Relaxed point defects in Zr2Mn3Ge (P63/mmc)

Each is one defect in a periodic cell, named by the atoms that it adds and removes. Nearby atoms may have rearranged, and its site needn't be the most stable one. Unless it was free, the lattice is the bulk crystal's, which may come from another functional.

One Zr vacancy (Ge8Mn24Zr15, net moment 1.4 μB), relaxed in r2SCAN:
47
Lattice="5.3135 0 8.3112 5.3135 0 -8.3112 -5.3135 9.1289 0" pbc="T T T"
Mn 3.939 0.753 -6.176
Mn 2.609 3.078 -6.187
Mn 1.273 5.379 -6.199
Mn 0 7.617 -6.204
Zr 5.314 3.004 -4.613
Zr 2.657 7.589 -4.611
Ge 2.678 4.588 -4.137
Ge 0 9.126 -4.108
Zr 2.665 1.563 -3.659
Zr 0 6.121 -3.648
Mn 5.314 1.531 -2.056
Mn 1.276 3.783 -2.109
Mn 4.03 3.779 -2.075
Mn 6.597 3.779 -2.075
Mn 2.652 6.093 -2.064
Mn 3.947 8.336 -2.081
Mn -1.382 8.348 -2.037
Mn 1.382 8.348 -2.037
Zr 2.506 1.622 -0.41
Zr 8.121 1.622 -0.41
Zr 0 6.068 -0.449
Zr 5.314 6.114 -0.443
Ge 5.314 0.006 0.008
Ge 2.726 4.588 0.01
Ge 7.901 4.588 0.01
Ge 5.314 9.101 0.008
Zr 5.314 3.002 0.458
Zr -2.677 7.589 0.465
Zr 2.677 7.589 0.465
Mn 3.922 0.811 2.045
Mn 6.705 0.811 2.045
Mn 1.375 0.753 2.135
Mn 2.705 3.078 2.125
Mn -1.333 5.396 2.086
Mn 1.333 5.396 2.086
Mn 4.041 5.379 2.112
Mn 0 7.599 2.054
Zr 5.314 2.999 3.672
Zr 2.657 7.589 3.7
Ge 0 9.114 4.121
Ge 2.635 4.588 4.174
Zr 0 6.113 4.613
Zr 2.649 1.563 4.652
Mn 5.314 1.508 6.169
Mn 4.037 3.783 6.202
Mn 2.662 6.093 6.247
Mn 1.366 8.336 6.23

One Mn vacancy (Ge8Mn23Zr16, net moment 2 μB), relaxed in r2SCAN:
47
Lattice="5.3135 0 8.3112 5.3135 0 -8.3112 -5.3135 9.1289 0" pbc="T T T"
Mn 3.935 0.797 -6.245
Mn 2.655 3.05 -6.227
Mn 1.28 5.361 -6.224
Mn -0.009 7.606 -6.24
Zr 5.298 2.989 -4.661
Zr 2.654 7.571 -4.62
Ge 2.693 4.557 -4.152
Ge -0.006 9.114 -4.162
Zr 2.671 1.534 -3.74
Zr 0.01 6.12 -3.696
Mn 5.279 1.501 -2.078
Mn 1.348 3.766 -2.078
Mn 6.543 3.78 -2.078
Mn 2.667 6.063 -2.078
Mn -1.377 8.335 -2.078
Mn 1.383 8.329 -2.078
Mn 3.944 8.324 -2.078
Zr 7.962 1.568 -0.459
Zr 0.01 6.12 -0.46
Zr 2.671 1.534 -0.416
Zr 5.319 6.14 -0.432
Ge 0.009 0 -0.003
Ge 2.693 4.557 -0.004
Ge 7.955 4.561 -0.006
Ge -0.006 9.114 0.006
Zr 0.015 3.018 0.452
Zr 5.298 2.989 0.505
Zr -2.654 7.568 0.461
Zr 2.654 7.571 0.465
Mn 1.374 0.798 2.082
Mn 3.935 0.797 2.09
Mn 6.688 0.798 2.074
Mn 2.655 3.05 2.071
Mn -1.285 5.354 2.08
Mn 1.28 5.361 2.068
Mn 4.028 5.354 2.076
Mn -0.009 7.606 2.084
Zr 5.329 3.018 3.703
Zr 2.659 7.568 3.695
Ge 5.322 0 4.158
Ge 2.642 4.561 4.162
Zr 2.649 1.568 4.614
Zr 0.005 6.14 4.588
Mn 5.341 1.527 6.233
Mn 4.045 3.771 6.233
Mn 2.642 6.081 6.233
Mn 1.381 8.336 6.233

One Ge vacancy (Ge7Mn24Zr16), relaxed in r2SCAN:
47
Lattice="5.3135 0 8.3112 5.3135 0 -8.3112 -5.3135 9.1289 0" pbc="T T T"
Mn 3.957 0.765 -6.328
Mn 0 7.641 -6.339
Mn 2.668 3.035 -6.225
Mn 1.28 5.364 -6.234
Zr 5.314 3.004 -4.624
Zr 2.658 7.579 -4.623
Ge 5.314 0.002 -4.168
Ge 2.654 4.564 -4.156
Zr 2.658 1.55 -3.688
Zr 0 6.125 -3.702
Mn 5.314 1.519 -2.086
Mn 1.28 3.765 -2.077
Mn 4.03 3.765 -2.084
Mn 6.597 3.765 -2.084
Mn 2.668 6.094 -2.086
Mn -1.385 8.342 -2.09
Mn 1.385 8.342 -2.09
Mn 3.957 8.364 -1.983
Zr 2.71 1.581 -0.457
Zr 7.917 1.581 -0.457
Zr 0 6.116 -0.486
Zr 5.314 6.063 -0.442
Ge 5.314 0 0
Ge -2.657 4.564 0
Ge 2.657 4.564 0
Zr 0 3.066 0.441
Zr 5.314 3.012 0.485
Zr -2.604 7.548 0.457
Zr 2.604 7.548 0.457
Mn 1.356 0.765 1.983
Mn 3.928 0.787 2.089
Mn 6.699 0.787 2.089
Mn 2.645 3.035 2.086
Mn -1.283 5.364 2.084
Mn 1.283 5.364 2.084
Mn 4.034 5.364 2.077
Mn 0 7.61 2.086
Zr 5.314 3.004 3.702
Zr 2.655 7.579 3.688
Ge 2.66 4.564 4.155
Ge 0 9.127 4.168
Zr 2.656 1.55 4.623
Zr 0 6.124 4.624
Mn 4.034 3.765 6.234
Mn 2.645 6.094 6.225
Mn 5.314 1.488 6.339
Mn 1.356 8.364 6.328
